Relaxed surfaces of Sr2Cu6P5 (I4/mmm)

Miller indices refer to the conventional cell with roughly a = 4.1 Å, c = 24.4 Å. A slab's termination, or an adsorbate's site, needn't be the most stable one. Unless it was free, the lattice is the bulk crystal's, which may come from another functional.

A (107) slab (24 Cu, 20 P and 8 Sr atoms), relaxed in PBEsol:
52
Lattice="4.0466 0 0 -2.0233 18.6721 0 0 0 25.2398" pbc="T T F"
P 2.023 12.523 8.049
P 0 4.849 8.324
Sr 0 10.368 8.344
Cu 0 7.098 8.406
Cu 2.023 14.734 8.371
Sr 2.023 2.666 8.587
P 0 15.797 8.638
Cu 0 18.067 8.71
P 2.023 8.129 8.887
Cu 0 13.383 8.875
P 0 0.403 9.151
Cu 2.023 5.73 9.216
Cu 2.023 16.776 9.658
Cu 2.023 11.972 10.306
Cu 0 4.229 10.575
P 2.023 9.632 10.66
Cu 0 15.148 10.886
P 0 1.879 10.993
Sr 0 7.346 11.225
P 0 12.79 11.338
Sr 0 18.263 11.546
P 2.023 5.07 11.564
Cu 0 10.451 11.6
Cu 2.023 2.702 11.878
P 2.023 15.969 11.89
Cu 2.023 13.58 12.293
Cu 2.023 8.927 12.946
P 2.023 6.538 13.349
Cu 0 1.133 13.362
Cu 0 12.056 13.639
Sr 0 4.244 13.694
P 2.023 17.437 13.676
P 0 9.717 13.902
Sr 0 15.161 14.015
P 2.023 1.956 14.247
Cu 0 7.359 14.354
P 2.023 12.875 14.579
Cu 0 18.278 14.665
Cu 2.023 10.535 14.934
Cu 2.023 5.731 15.582
Cu 2.023 16.777 16.024
P 2.023 3.432 16.089
Cu 0 9.124 16.365
P 2.023 14.378 16.353
Cu 0 4.44 16.53
P 0 6.71 16.602
Sr 0 1.169 16.653
Cu 0 15.409 16.834
Cu 2.023 7.773 16.869
Sr 0 12.139 16.896
P 0 17.658 16.915
P 2.023 9.984 17.191

A (105) slab (24 Cu, 20 P and 8 Sr atoms), relaxed in PBEsol:
52
Lattice="4.0466 0 0 -2.0233 15.8238 0 0 0 27.8923" pbc="T T F"
P 0 13.09 7.765
Sr 2.023 10.796 8.22
Cu 2.023 13.659 8.547
Cu 2.023 7.635 8.945
P 0 2.112 9.244
Cu 0 4.333 9.223
P 0 8.695 9.185
P 2.023 5.404 9.307
Sr 0 15.793 9.674
Cu 2.023 3.06 9.931
Cu 0 6.556 10.139
Cu 0 12.62 10.067
P 0 10.412 10.773
P 2.023 13.753 10.848
Cu 0 1.884 11.546
Cu 2.023 11.462 11.488
Cu 2.023 5.135 11.632
Sr 2.023 8.3 11.716
P 2.023 15.499 12.316
P 2.023 2.897 12.452
P 0 6.13 12.486
Cu 2.023 0.643 13.056
Sr 0 13.354 13.146
Cu 0 3.848 13.211
Cu 0 10.125 13.159
P 2.023 11.131 13.863
P 0 7.882 14.029
Sr 2.023 5.659 14.746
Cu 2.023 8.888 14.733
Cu 2.023 15.166 14.681
Cu 2.023 2.546 14.836
P 2.023 0.293 15.441
P 2.023 12.883 15.406
P 0 3.514 15.577
Sr 0 10.713 16.176
Cu 0 1.305 16.346
Cu 0 13.878 16.261
Cu 0 7.552 16.405
P 0 5.26 17.044
P 2.023 8.601 17.12
Cu 2.023 6.393 17.825
Cu 2.023 12.457 17.754
Cu 2.023 0.129 17.961
Sr 2.023 3.22 18.219
P 0 1.077 18.648
P 0 13.609 18.585
P 2.023 10.318 18.708
Cu 2.023 14.68 18.669
Cu 0 11.378 18.947
Cu 0 5.354 19.345
Sr 0 8.218 19.672
P 2.023 5.923 20.128

A (1 1 10) slab (36 Cu, 30 P and 12 Sr atoms), relaxed in PBEsol with the first 28 atoms held:
78
Lattice="5.7228 0 0 0 18.7814 0 0 0 26.4861" pbc="T T F"
Sr 2.861 1.513 11.371
Sr 0 9.057 11.408
P 0 2.294 12.289
Cu 1.431 4.195 12.316
Cu 4.292 4.195 12.316
P 0 6.096 12.343
P 2.861 9.775 12.253
Cu 1.431 11.672 12.274
Cu 4.292 11.672 12.274
P 2.861 13.586 12.316
Cu 1.431 15.499 12.358
Cu 4.292 15.499 12.358
P 2.861 17.396 12.38
Sr 0 18.115 13.225
Sr 2.861 6.877 13.261
P 2.861 0.114 14.143
P 0 7.596 14.106
Cu 1.431 9.492 14.128
Cu 4.292 9.492 14.128
Cu 1.431 2.015 14.17
Cu 4.292 2.015 14.17
P 2.861 3.917 14.197
P 0 11.406 14.17
Cu 1.431 13.32 14.212
Cu 4.292 13.32 14.212
P 0 15.216 14.233
Sr 0 4.697 15.115
Sr 2.861 15.935 15.079
Sr 0 13.339 7.674
P 2.861 13.925 8.392
P 0 6.554 8.545
P 2.861 2.902 8.636
P 0 10.434 8.621
P 2.861 17.784 8.557
Cu 1.624 0.933 8.866
Cu 4.099 0.933 8.866
Cu 1.232 8.427 8.879
Cu 4.491 8.427 8.879
Cu 1.655 15.809 8.913
Cu 4.068 15.809 8.913
Sr 0 3.718 9.152
Sr 2.861 11.109 9.428
P 2.861 4.409 10.388
Cu 1.445 6.295 10.394
Cu 4.277 6.295 10.394
P 0 11.941 10.396
Cu 1.499 13.749 10.402
Cu 4.224 13.749 10.402
P 0 0.748 10.452
P 2.861 8.221 10.469
P 0 15.708 10.462
Cu 1.44 17.671 10.477
Cu 4.282 17.671 10.477
P 2.861 5.463 16.034
Cu 1.421 7.321 16.009
Cu 4.302 7.321 16.009
P 2.861 9.284 16.024
P 0 16.771 16.017
P 0 1.802 16.098
Cu 1.362 11.243 16.084
Cu 4.36 11.243 16.084
P 2.861 13.051 16.09
Cu 1.416 18.697 16.092
Cu 4.307 18.697 16.092
Sr 0 13.883 17.058
Sr 2.861 2.492 17.334
Cu 1.238 5.278 17.62
Cu 4.485 5.278 17.62
Cu 1.206 9.182 17.573
Cu 4.516 9.182 17.573
Cu 1.63 16.565 17.607
Cu 4.093 16.565 17.607
P 0 3.308 17.85
P 0 7.208 17.929
P 2.861 14.558 17.865
P 2.861 18.438 17.941
P 0 11.066 18.094
Sr 2.861 11.653 18.812

A (116) slab (30 Cu, 25 P and 10 Sr atoms), relaxed in PBEsol:
65
Lattice="5.7228 0 0 0 14.8908 0 0 0 26.5268" pbc="T T F"
P 0 11.922 7.605
P 0 2.609 8.103
Sr 2.861 12.887 8.113
Cu 1.224 10.138 8.436
Cu 4.498 10.138 8.436
P 0 8.17 8.531
Sr 2.861 3.634 8.646
Cu 1.297 0.841 8.82
Cu 4.426 0.841 8.82
P 0 13.838 8.865
Cu 1.222 6.366 9.349
Cu 4.501 6.366 9.349
P 0 4.43 9.462
P 2.861 10.322 9.983
P 2.861 1.015 10.45
Cu 1.385 8.553 10.459
Cu 4.338 8.553 10.459
Sr 0 11.344 10.781
P 2.861 6.642 10.893
Cu 1.358 14.088 10.854
Cu 4.365 14.088 10.854
Sr 0 2.042 11.269
P 2.861 12.3 11.273
Cu 1.444 4.721 11.352
Cu 4.279 4.721 11.352
P 2.861 2.937 11.815
P 0 8.717 12.374
Cu 1.434 6.846 12.777
Cu 4.289 6.846 12.777
P 0 14.239 12.811
Sr 2.861 9.625 13.01
P 0 4.994 13.263
Cu 1.526 12.439 13.263
Cu 4.197 12.439 13.263
Sr 2.861 0.362 13.517
Cu 1.434 3.141 13.75
Cu 4.289 3.141 13.75
P 0 10.639 13.716
P 0 1.27 14.153
P 2.861 7.05 14.712
Cu 1.444 5.266 15.175
Cu 4.279 5.266 15.175
Sr 0 7.946 15.258
P 2.861 12.578 15.254
P 2.861 3.345 15.634
Cu 1.358 10.79 15.673
Cu 4.365 10.79 15.673
Sr 0 13.534 15.745
Cu 1.385 1.434 16.067
Cu 4.338 1.434 16.067
P 2.861 8.972 16.077
P 2.861 14.556 16.544
P 0 5.557 17.064
Cu 1.222 3.621 17.177
Cu 4.501 3.621 17.177
Cu 1.297 9.146 17.707
Cu 4.426 9.146 17.707
P 0 11.04 17.662
Sr 2.861 6.353 17.881
P 0 1.818 17.996
Cu 1.224 14.74 18.091
Cu 4.498 14.74 18.091
P 0 7.378 18.424
Sr 2.861 11.991 18.414
P 0 12.956 18.922
